Relaxed surfaces of CaMnCl4 (P2/c)

Miller indices refer to the conventional cell with roughly a = 6.2 Å, b = 7.4 Å, c = 6.5 Å, beta = 90.5°. A slab's termination, or an adsorbate's site, needn't be the most stable one. Unless it was free, the lattice is the bulk crystal's, which may come from another functional.

A (011) slab (12 Ca, 48 Cl and 12 Mn atoms), relaxed in r2SCAN+rVV10+U:
72
Lattice="9.87 0 0 0.3597 12.1192 0 0 0 29.5357" pbc="T T F"
Cl 8.535 1.488 7.441
Cl 8.715 7.547 7.441
Cl 2.212 4.673 7.991
Cl 2.392 10.733 7.991
Mn 0.248 0.048 8.406
Mn 0.428 6.108 8.406
Cl 4.736 1.795 8.527
Cl 4.916 7.855 8.527
Ca 7.022 2.742 9.344
Ca 7.202 8.802 9.344
Cl 8.935 4.653 9.817
Cl 9.115 10.713 9.817
Ca 3.113 3.159 10.095
Ca 3.293 9.218 10.095
Cl 0.897 1.442 10.283
Cl 1.076 7.502 10.283
Cl 5.404 4.55 10.743
Cl 5.584 10.609 10.743
Cl 7.422 1.363 11.602
Cl 7.602 7.423 11.602
Mn 9.68 5.964 11.962
Mn 9.86 12.024 11.962
Cl 1.82 4.495 12.131
Cl 2 10.555 12.131
Cl 3.877 1.484 12.286
Cl 4.056 7.544 12.286
Mn 5.907 5.934 12.804
Mn 6.087 11.994 12.804
Cl 8.045 4.551 13.231
Cl 8.225 10.611 13.231
Cl 0.319 1.382 13.83
Cl 0.499 7.442 13.83
Ca 2.601 2.878 14.217
Ca 2.781 8.938 14.217
Cl 4.737 4.523 14.534
Cl 4.917 10.582 14.534
Cl 6.309 1.215 15.002
Cl 6.489 7.274 15.002
Ca 8.446 2.859 15.319
Ca 8.625 8.919 15.319
Cl 0.857 4.355 15.706
Cl 1.037 10.415 15.706
Cl 3.001 1.186 16.305
Cl 3.181 7.245 16.305
Mn 5.319 5.863 16.732
Mn 5.498 11.922 16.732
Cl 7.17 4.253 17.249
Cl 7.35 10.312 17.249
Cl 9.226 1.242 17.404
Cl 9.406 7.302 17.404
Mn 1.546 5.832 17.574
Mn 1.726 11.892 17.574
Cl 3.624 4.374 17.934
Cl 3.804 10.434 17.934
Cl 5.642 1.187 18.793
Cl 5.822 7.247 18.793
Cl 0.28 4.295 19.253
Cl 0.459 10.354 19.253
Ca 7.933 2.579 19.44
Ca 8.113 8.638 19.44
Cl 2.111 1.084 19.719
Cl 2.291 7.143 19.719
Ca 4.025 2.995 20.191
Ca 4.204 9.054 20.191
Cl 6.31 3.942 21.008
Cl 6.49 10.001 21.008
Mn 0.928 5.689 21.129
Mn 1.108 11.749 21.129
Cl 8.835 1.064 21.545
Cl 9.014 7.124 21.545
Cl 2.511 4.249 22.095
Cl 2.691 10.309 22.095

A (110) slab (12 Ca, 48 Cl and 12 Mn atoms), relaxed in r2SCAN+rVV10+U:
72
Lattice="6.6175 0 0 0.5364 19.0059 0 0 0 27.7815" pbc="T T F"
Cl 3.123 8.765 7.535
Cl 3.392 18.268 7.535
Cl 0.608 4.035 7.696
Cl 0.877 13.538 7.696
Cl 6.107 0.691 8.512
Cl 4.025 5.221 8.499
Cl 6.376 10.194 8.512
Cl 4.293 14.724 8.499
Ca 5.222 7.67 8.607
Ca 5.49 17.173 8.607
Mn 5.337 3.062 8.858
Mn 5.605 12.565 8.858
Cl 3.124 2.334 9.769
Mn 1.89 4.601 9.751
Cl 0.901 6.925 9.82
Cl 3.392 11.837 9.769
Mn 2.158 14.104 9.751
Cl 1.169 16.428 9.82
Ca 2.031 9.463 9.855
Ca 2.299 18.966 9.855
Cl 6.493 3.495 10.966
Cl 4.198 8.275 11.012
Cl 6.761 12.998 10.966
Cl 4.466 17.777 11.012
Cl 2.915 5.022 12.091
Cl 3.183 14.525 12.091
Cl 0.48 0.227 12.302
Cl 0.749 9.73 12.302
Cl 3.772 1.477 13.276
Ca 5.066 3.856 13.258
Cl 6.169 6.382 13.26
Mn 5.24 8.72 13.273
Cl 4.04 10.98 13.276
Ca 5.334 13.359 13.258
Cl 6.437 15.884 13.26
Mn 5.508 18.223 13.273
Mn 1.646 0.783 14.508
Cl 0.717 3.121 14.522
Ca 1.82 5.647 14.523
Cl 3.113 8.026 14.506
Mn 1.914 10.286 14.508
Cl 0.985 12.624 14.522
Ca 2.088 15.15 14.523
Cl 3.382 17.529 14.506
Cl 6.405 9.276 15.479
Cl 6.673 18.778 15.479
Cl 3.971 4.481 15.69
Cl 4.239 13.984 15.69
Cl 2.688 1.228 16.77
Cl 0.393 6.008 16.816
Cl 2.956 10.731 16.77
Cl 0.661 15.511 16.816
Ca 4.855 0.039 17.926
Ca 5.123 9.542 17.926
Cl 5.985 2.578 17.961
Mn 4.996 4.901 18.03
Cl 3.762 7.169 18.012
Cl 6.253 12.081 17.961
Mn 5.264 14.404 18.03
Cl 4.03 16.672 18.012
Mn 1.549 6.441 18.924
Mn 1.817 15.944 18.924
Ca 1.664 1.832 19.174
Ca 1.932 11.335 19.174
Cl 2.861 4.282 19.283
Cl 0.778 8.812 19.269
Cl 3.129 13.785 19.283
Cl 1.047 18.315 19.269
Cl 6.277 5.468 20.086
Cl 6.546 14.97 20.086
Cl 3.762 0.738 20.247
Cl 4.03 10.241 20.247

A (11-1) slab (12 Ca, 48 Cl and 12 Mn atoms), relaxed in r2SCAN+rVV10+U:
72
Lattice="9.87 0 0 1.3561 15.3455 0 0 0 25.8312" pbc="T T F"
Cl 4.707 7.022 7.632
Cl 10.32 14.695 7.632
Cl 7.717 2.8 7.846
Cl 3.46 10.473 7.846
Cl 4.067 2.874 7.93
Cl 9.68 10.547 7.93
Cl 0.995 7.075 8.738
Cl 6.608 14.748 8.738
Ca 3.107 5.212 8.803
Ca 8.721 12.885 8.803
Mn 9.506 1.337 8.895
Mn 5.249 9.01 8.895
Cl 0.804 3.569 9.105
Cl 6.417 11.241 9.105
Mn 5.797 1.94 9.313
Ca 8.617 5.347 9.32
Mn 1.54 9.613 9.313
Ca 4.36 13.02 9.32
Cl 1.749 0.176 9.749
Cl 7.362 7.848 9.749
Cl 6.164 4.492 10.273
Cl 1.907 12.165 10.273
Cl 7.843 1.052 10.708
Cl 3.586 8.725 10.708
Cl 2.985 5.255 11.477
Cl 8.598 12.928 11.477
Cl 4.573 1.875 11.591
Cl 10.186 9.548 11.591
Cl 9.264 5.689 11.956
Cl 5.007 13.362 11.956
Ca 2.418 0.411 12.403
Ca 8.031 8.084 12.403
Mn 5.108 4.241 12.516
Mn 10.721 11.914 12.516
Cl 0.641 2.441 12.668
Cl 6.254 10.114 12.668
Cl 5.789 6.603 13.163
Cl 1.532 14.275 13.163
Mn 1.322 4.802 13.315
Mn 6.935 12.475 13.315
Ca 8.268 0.959 13.428
Ca 4.011 8.632 13.428
Cl 7.036 3.355 13.875
Cl 2.779 11.027 13.875
Cl 1.857 7.168 14.241
Cl 7.47 14.841 14.241
Cl 3.445 3.788 14.354
Cl 9.058 11.461 14.354
Cl 2.843 0.318 15.123
Cl 8.456 7.991 15.123
Cl 10.135 4.551 15.558
Cl 5.878 12.224 15.558
Cl 8.937 1.195 16.083
Cl 4.68 8.868 16.083
Ca 7.683 3.696 16.511
Mn 0.633 7.103 16.519
Ca 3.426 11.369 16.511
Mn 6.246 14.776 16.519
Cl 5.626 5.475 16.726
Cl 1.369 13.148 16.726
Mn 1.18 0.034 16.936
Mn 6.793 7.707 16.936
Ca 3.322 3.831 17.028
Ca 8.935 11.504 17.028
Cl 5.435 1.968 17.093
Cl 1.178 9.641 17.093
Cl 2.363 6.169 17.901
Cl 7.976 13.842 17.901
Cl 8.583 6.243 17.985
Cl 4.326 13.916 17.985
Cl 1.722 2.021 18.2
Cl 7.336 9.694 18.2

A (012) slab (16 Ca, 64 Cl and 16 Mn atoms), relaxed in r2SCAN+rVV10+U with the first 32 atoms held:
96
Lattice="12.1246 0 0 -0.2928 16.0689 0 0 0 26.9591" pbc="T T F"
Mn 0.073 0.266 11.546
Mn 6.135 0.266 11.546
Cl 1.537 2.303 11.749
Cl 7.6 2.303 11.749
Cl 4.525 4.372 12.197
Cl 10.587 4.372 12.197
Mn -0.073 6.408 12.4
Mn 5.989 6.408 12.4
Cl 1.267 8.559 12.8
Cl 7.33 8.559 12.8
Cl 4.379 10.855 12.897
Cl 10.441 10.855 12.897
Ca 2.812 13.126 12.995
Ca 8.874 13.126 12.995
Cl 1.121 15.212 13.423
Cl 7.183 15.212 13.423
Cl 4.649 0.857 13.536
Cl 10.711 0.857 13.536
Ca 2.958 2.943 13.964
Ca 9.02 2.943 13.964
Cl 1.391 5.214 14.062
Cl 7.453 5.214 14.062
Cl 4.502 7.51 14.159
Cl 10.564 7.51 14.159
Mn 5.843 9.661 14.559
Mn 11.905 9.661 14.559
Cl 1.245 11.697 14.762
Cl 7.307 11.697 14.762
Cl 4.232 13.766 15.21
Cl 10.294 13.766 15.21
Mn 5.696 15.802 15.413
Mn 11.759 15.802 15.413
Cl 4.738 14.16 7.478
Cl 10.8 14.16 7.478
Cl 2.204 2.213 7.862
Cl 8.266 2.213 7.862
Cl 4.651 5.263 8.025
Cl 10.713 5.263 8.025
Ca 3.175 16.06 8.431
Ca 9.237 16.06 8.431
Cl 1.413 8.746 8.58
Cl 7.476 8.746 8.58
Mn -0.055 6.962 8.899
Mn 6.008 6.962 8.899
Cl 4.432 11.001 9.104
Cl 10.494 11.001 9.104
Mn 5.602 13.016 9.471
Mn 11.664 13.016 9.471
Cl 4.966 1.629 9.845
Cl 11.028 1.629 9.845
Ca 3.207 3.747 9.819
Ca 9.269 3.747 9.819
Cl 1.088 15.113 9.76
Cl 7.151 15.113 9.76
Cl 1.374 5.69 10.445
Cl 7.437 5.69 10.445
Cl 4.518 7.608 10.709
Cl 10.58 7.608 10.709
Ca 2.781 9.705 10.783
Ca 8.843 9.705 10.783
Cl 1.286 11.988 10.996
Cl 7.348 11.988 10.996
Cl 4.222 14.395 11.054
Cl 10.284 14.395 11.054
Cl 1.547 1.673 15.905
Cl 7.61 1.673 15.905
Cl 4.484 4.081 15.963
Cl 10.546 4.081 15.963
Ca 2.989 6.364 16.176
Ca 9.051 6.364 16.176
Cl 1.251 8.46 16.25
Cl 7.314 8.46 16.25
Cl 4.395 10.379 16.515
Cl 10.457 10.379 16.515
Ca 2.562 12.322 17.14
Ca 8.625 12.322 17.14
Cl 0.804 14.44 17.114
Cl 6.866 14.44 17.114
Cl 4.681 0.956 17.199
Cl 10.743 0.956 17.199
Mn 0.168 3.053 17.489
Mn 6.23 3.053 17.489
Cl 1.338 5.068 17.855
Cl 7.4 5.068 17.855
Mn 5.824 9.106 18.06
Mn 11.886 9.106 18.06
Cl 4.356 7.323 18.379
Cl 10.418 7.323 18.379
Ca 2.595 0.009 18.528
Ca 8.657 0.009 18.528
Cl 1.119 10.806 18.934
Cl 7.181 10.806 18.934
Cl 3.565 13.856 19.097
Cl 9.628 13.856 19.097
Cl 1.031 1.909 19.481
Cl 7.094 1.909 19.481

A (001) slab (8 Ca, 32 Cl and 8 Mn atoms), relaxed in r2SCAN+rVV10+U:
48
Lattice="7.323 0 0 0 12.1246 0 0 0 27.4347" pbc="T T F"
Cl 0.543 4.727 7.566
Cl 0.543 10.789 7.566
Cl 4.327 4.795 7.659
Cl 4.327 10.857 7.659
Ca 2.423 3.285 8.759
Ca 2.423 9.347 8.759
Mn 6.14 5.809 8.872
Mn 6.14 11.871 8.872
Cl 4.535 1.623 9.611
Cl 4.535 7.685 9.611
Cl 0.728 1.355 9.896
Cl 0.728 7.417 9.896
Cl 6.538 4.591 10.97
Cl 6.538 10.653 10.97
Cl 2.796 4.541 11.089
Cl 2.796 10.603 11.089
Mn 1.014 0 12.043
Ca 4.774 2.85 12.025
Mn 1.014 6.063 12.043
Ca 4.774 8.912 12.025
Cl 2.762 1.408 13.129
Cl 2.762 7.47 13.129
Cl 6.529 1.25 13.301
Cl 6.529 7.312 13.301
Cl 0.794 4.52 14.134
Cl 0.794 10.582 14.134
Cl 4.561 4.362 14.305
Cl 4.561 10.424 14.305
Ca 2.549 2.92 15.409
Mn 6.309 5.769 15.392
Ca 2.549 8.982 15.409
Mn 6.309 11.832 15.392
Cl 4.527 1.228 16.346
Cl 4.527 7.291 16.346
Cl 0.785 1.178 16.465
Cl 0.785 7.241 16.465
Cl 6.595 4.415 17.539
Cl 6.595 10.477 17.539
Cl 2.788 4.147 17.823
Cl 2.788 10.209 17.823
Mn 1.183 6.023 18.562
Mn 1.183 12.085 18.562
Ca 4.9 2.485 18.675
Ca 4.9 8.547 18.675
Cl 2.996 0.975 19.775
Cl 2.996 7.037 19.775
Cl 6.78 1.043 19.868
Cl 6.78 7.105 19.868

A (212) slab (20 Ca, 80 Cl and 20 Mn atoms), relaxed in r2SCAN+rVV10+U:
120
Lattice="16.0716 0 0 5.6704 17.4418 0 0 0 26.7825" pbc="T T F"
Cl 5.618 7.987 7.53
Cl 8.453 16.708 7.53
Cl 4.771 4.55 8.25
Cl 7.607 13.271 8.25
Cl 15.664 0.847 8.359
Cl 18.499 9.568 8.359
Ca 3.453 6.909 8.568
Ca 6.288 15.63 8.568
Cl 6.288 1.215 9.003
Cl 17.14 5.216 9.037
Cl 9.123 9.936 9.003
Cl 19.975 13.937 9.037
Mn 16.635 2.789 9.244
Mn 19.47 11.509 9.244
Cl 11.785 1.54 9.649
Mn 6.463 3.562 9.619
Cl 7.969 5.746 9.647
Cl 14.62 10.261 9.649
Mn 9.299 12.283 9.619
Cl 10.804 14.467 9.647
Ca 6.998 8.373 9.723
Ca 9.834 17.094 9.723
Cl 2.732 2.064 9.957
Cl 5.568 10.785 9.957
Cl 13.892 6.664 10.22
Cl 16.727 15.385 10.22
Ca 9.74 0.245 10.674
Ca 12.575 8.966 10.674
Cl 8.624 2.815 10.917
Cl 4.577 7.264 10.938
Cl 11.459 11.536 10.917
Cl 7.413 15.985 10.938
Cl 15.242 3.33 11.159
Cl 18.077 12.051 11.159
Mn 9.626 5.049 11.364
Mn 15.842 5.862 11.368
Mn 12.461 13.77 11.364
Mn 18.677 14.583 11.368
Cl 10.44 7.477 11.562
Cl 17.137 8.056 11.608
Cl 13.275 16.198 11.562
Cl 19.972 16.777 11.608
Cl 5.334 3.846 11.779
Cl 8.17 12.567 11.779
Ca 13.057 1.789 11.924
Ca 15.892 10.51 11.924
Cl 11.763 4.24 12.239
Cl 14.598 12.961 12.239
Cl 4.547 0.204 12.404
Cl 7.382 8.925 12.404
Ca 3.084 2.54 12.571
Cl 1.951 5.035 12.586
Ca 5.919 11.261 12.571
Cl 4.786 13.756 12.586
Mn 3.106 7.248 12.969
Mn 5.942 15.969 12.969
Cl 10.837 0.622 13.1
Cl 13.673 9.343 13.1
Cl 0.974 1.017 13.287
Cl 3.809 9.738 13.287
Cl 8.534 5.534 13.495
Cl 11.37 14.255 13.495
Cl 14.743 5.929 13.683
Cl 17.578 14.65 13.683
Mn 9.237 8.024 13.813
Mn 12.073 16.745 13.813
Cl 7.558 1.517 14.197
Ca 6.425 4.011 14.211
Cl 10.393 10.238 14.197
Ca 9.26 12.732 14.211
Cl 4.962 6.347 14.378
Cl 7.797 15.068 14.378
Cl 13.818 2.312 14.543
Cl 16.653 11.033 14.543
Ca 12.524 4.762 14.858
Ca 15.359 13.483 14.858
Cl 4.174 2.706 15.003
Cl 7.009 11.427 15.003
Cl 11.278 7.216 15.175
Cl 17.976 7.795 15.22
Cl 14.113 15.937 15.175
Cl 20.811 16.516 15.22
Mn 9.738 0.69 15.415
Mn 15.954 1.502 15.418
Mn 12.573 9.41 15.415
Mn 18.789 10.223 15.418
Cl 10.339 3.221 15.623
Cl 13.174 11.942 15.623
Cl 7.766 8.008 15.844
Cl 10.602 16.729 15.844
Cl 16.956 3.736 15.866
Cl 19.791 12.457 15.866
Ca 15.841 6.306 16.108
Ca 18.676 15.027 16.108
Cl 14.523 8.608 16.562
Cl 17.359 17.329 16.562
Cl 6.776 4.487 16.825
Cl 9.611 13.208 16.825
Cl 1.54 0.806 17.135
Cl 13.796 5.011 17.134
Ca 5.345 6.899 17.06
Cl 4.375 9.527 17.135
Cl 16.631 13.732 17.134
Ca 8.181 15.62 17.06
Mn 3.045 2.989 17.163
Mn 5.88 11.71 17.163
Mn 8.946 3.763 17.538
Mn 11.781 12.484 17.538
Cl 8.441 1.335 17.745
Cl 11.276 10.056 17.745
Cl 3.221 5.336 17.78
Cl 6.056 14.057 17.78
Ca 8.891 8.363 18.214
Ca 11.726 17.084 18.214
Cl 9.916 5.704 18.424
Cl 12.751 14.425 18.424
Cl 4.737 2.001 18.532
Cl 7.573 10.722 18.532
Cl 6.726 7.285 19.252
Cl 9.561 16.006 19.252
